Relaxed surfaces of Ca3As2S2Cs4 (Cccm)

Miller indices refer to the conventional cell with roughly a = 15.0 Å, b = 14.6 Å, c = 7.2 Å. A slab's termination, or an adsorbate's site, needn't be the most stable one. Unless it was free, the lattice is the bulk crystal's, which may come from another functional.

A (100) slab (8 As, 12 Ca, 16 Cs and 8 S atoms), relaxed in r2SCAN+rVV10:
44
Lattice="7.0831 0 0 0 14.3768 0 0 0 29.8595" pbc="T T F"
Cs 3.542 1.81 7.844
Cs 0 12.567 7.844
Cs 0 6.066 8.939
Cs 3.542 8.311 8.939
As 0 1.78 9.503
S 3.542 4.996 9.538
S 0 9.38 9.538
As 3.542 12.596 9.503
Ca 1.771 0 11.026
Ca 5.312 0 11.026
Ca 1.775 3.542 10.992
Ca 5.308 3.542 10.992
Ca 1.766 10.835 10.992
Ca 5.317 10.835 10.992
S 0 5.098 12.385
S 3.542 9.279 12.385
As 3.542 1.809 12.564
As 0 12.568 12.564
Cs 3.542 5.832 13.373
Cs 0 8.545 13.373
Cs 0 1.854 14.041
Cs 3.542 12.523 14.041
Cs 0 5.334 15.819
Cs 3.542 9.042 15.819
Cs 3.542 1.356 16.486
Cs 0 13.02 16.486
As 3.542 5.38 17.295
As 0 8.997 17.295
S 0 2.09 17.474
S 3.542 12.286 17.474
Ca 1.771 7.188 18.833
Ca 5.312 7.188 18.833
Ca 1.775 3.647 18.867
Ca 5.308 3.647 18.867
Ca 1.766 10.73 18.867
Ca 5.317 10.73 18.867
S 3.542 2.192 20.322
S 0 12.185 20.322
As 0 5.408 20.356
As 3.542 8.969 20.356
Cs 0 1.123 20.92
Cs 3.542 13.254 20.92
Cs 3.542 5.378 22.015
Cs 0 8.998 22.015

A (310) slab (12 As, 18 Ca, 24 Cs and 12 S atoms), relaxed in r2SCAN+rVV10 with the first 40 atoms held:
66
Lattice="7.0831 0 0 0 22.8679 0 0 0 34.1204" pbc="T T F"
S 0 9.135 12.692
Cs 0 5.62 12.973
As 3.542 16.569 13.114
Ca 1.771 11.027 13.457
Ca 5.312 11.027 13.457
Cs 3.542 1.578 13.678
S 3.542 5.154 14.096
As 0 13.189 14.307
Cs 0 17.089 14.432
Cs 0 20.967 14.906
As 0 1.999 15.03
S 3.542 10.034 15.241
Cs 3.542 13.61 15.659
Ca 1.771 4.161 15.88
Ca 5.312 4.161 15.88
As 3.542 21.487 16.223
Cs 0 9.568 16.364
S 0 6.053 16.645
Cs 3.542 17.378 16.893
Ca 1.771 0.815 17.06
Ca 5.312 0.815 17.06
Cs 3.542 7.121 17.227
S 0 18.445 17.475
Cs 0 14.93 17.757
As 3.542 3.011 17.898
Ca 1.771 20.338 18.241
Ca 5.312 20.338 18.241
Cs 3.542 10.888 18.461
S 3.542 14.464 18.879
As 0 22.499 19.09
Cs 0 3.532 19.215
Cs 0 7.409 19.689
As 0 11.31 19.814
S 3.542 19.344 20.024
Cs 3.542 0.052 20.442
Ca 1.771 13.471 20.663
Ca 5.312 13.471 20.663
As 3.542 7.93 21.006
Cs 0 18.879 21.147
S 0 15.364 21.429
Cs 0 19.369 8.293
Cs 3.542 15.003 8.611
S 3.542 18.591 9.192
Cs 0 11.536 9.921
As 0 15.485 10.177
Ca 1.782 17.643 11.003
Ca 5.301 17.643 11.003
As 3.542 12.149 11.426
S 0 19.546 11.791
Ca 1.771 14.345 12.236
Ca 5.312 14.345 12.236
Cs 3.542 7.998 12.33
Cs 3.542 20.411 12.678
Cs 3.542 4.088 21.443
Cs 3.542 16.5 21.791
Ca 1.771 10.153 21.885
Ca 5.312 10.153 21.885
S 0 4.952 22.33
As 3.542 12.349 22.694
Ca 1.782 6.856 23.117
Ca 5.301 6.856 23.117
As 0 9.014 23.943
Cs 0 12.962 24.199
S 3.542 5.907 24.928
Cs 3.542 9.495 25.51
Cs 0 5.129 25.827

A (110) slab (4 As, 6 Ca, 8 Cs and 4 S atoms), relaxed in r2SCAN+rVV10 with the first 6 atoms held:
22
Lattice="7.0831 0 0 0 10.4671 0 0 0 28.0416" pbc="T T F"
Cs 0 8.254 13.346
As 3.542 3.523 13.762
Ca 1.771 1.187 14.021
Ca 5.312 1.187 14.021
As 3.542 9.319 14.279
Cs 0 4.588 14.696
Cs 0 3.941 8.186
S 3.542 3.653 9.359
Cs 3.542 0.308 10.337
S 0 5.643 11.196
Ca 1.777 3.599 11.411
Ca 5.306 3.599 11.411
Cs 3.542 6.841 11.553
As 0 1.314 11.662
As 0 1.061 16.38
Cs 3.542 6.001 16.488
Ca 1.777 9.243 16.63
Ca 5.306 9.243 16.63
S 0 7.199 16.845
Cs 3.542 2.067 17.705
S 3.542 9.189 18.683
Cs 0 8.901 19.856

A (100) slab (12 As, 18 Ca, 24 Cs and 12 S atoms), relaxed in r2SCAN+rVV10 with the first 26 atoms held:
66
Lattice="7.0831 0 0 0 14.3768 0 0 0 37.4679" pbc="T T F"
Cs 0 1.845 14.061
Cs 3.542 12.532 14.061
Cs 0 5.344 15.798
Cs 3.542 9.033 15.798
Cs 3.542 1.298 16.478
Cs 0 13.079 16.478
As 3.542 5.396 17.214
As 0 8.98 17.214
S 0 2.111 17.382
S 3.542 12.266 17.382
Ca 1.771 3.641 18.734
Ca 5.312 3.641 18.734
Ca 1.771 7.188 18.734
Ca 5.312 7.188 18.734
Ca 1.771 10.736 18.734
Ca 5.312 10.736 18.734
S 3.542 2.111 20.086
S 0 12.266 20.086
As 0 5.396 20.254
As 3.542 8.98 20.254
Cs 0 1.298 20.99
Cs 3.542 13.079 20.99
Cs 3.542 5.344 21.669
Cs 0 9.033 21.669
Cs 3.542 1.845 23.407
Cs 0 12.532 23.407
Cs 3.542 1.807 7.859
Cs 0 12.57 7.859
Cs 0 6.069 8.95
Cs 3.542 8.307 8.95
As 0 1.777 9.512
S 3.542 4.991 9.538
S 0 9.386 9.538
As 3.542 12.6 9.512
Ca 1.771 0 11.039
Ca 5.312 0 11.039
Ca 1.775 3.54 10.998
Ca 5.309 3.54 10.998
Ca 1.767 10.836 10.998
Ca 5.316 10.836 10.998
S 0 5.098 12.391
S 3.542 9.279 12.391
As 3.542 1.812 12.576
As 0 12.565 12.576
Cs 3.542 5.833 13.357
Cs 0 8.544 13.357
Cs 0 5.833 24.111
Cs 3.542 8.544 24.111
As 0 1.812 24.892
As 3.542 12.565 24.892
S 3.542 5.098 25.076
S 0 9.279 25.076
Ca 1.771 0 26.428
Ca 5.312 0 26.428
Ca 1.767 3.54 26.469
Ca 5.316 3.54 26.469
Ca 1.775 10.836 26.469
Ca 5.309 10.836 26.469
S 0 4.991 27.929
S 3.542 9.386 27.929
As 3.542 1.777 27.956
As 0 12.6 27.956
Cs 3.542 6.069 28.517
Cs 0 8.307 28.517
Cs 0 1.807 29.609
Cs 3.542 12.57 29.609
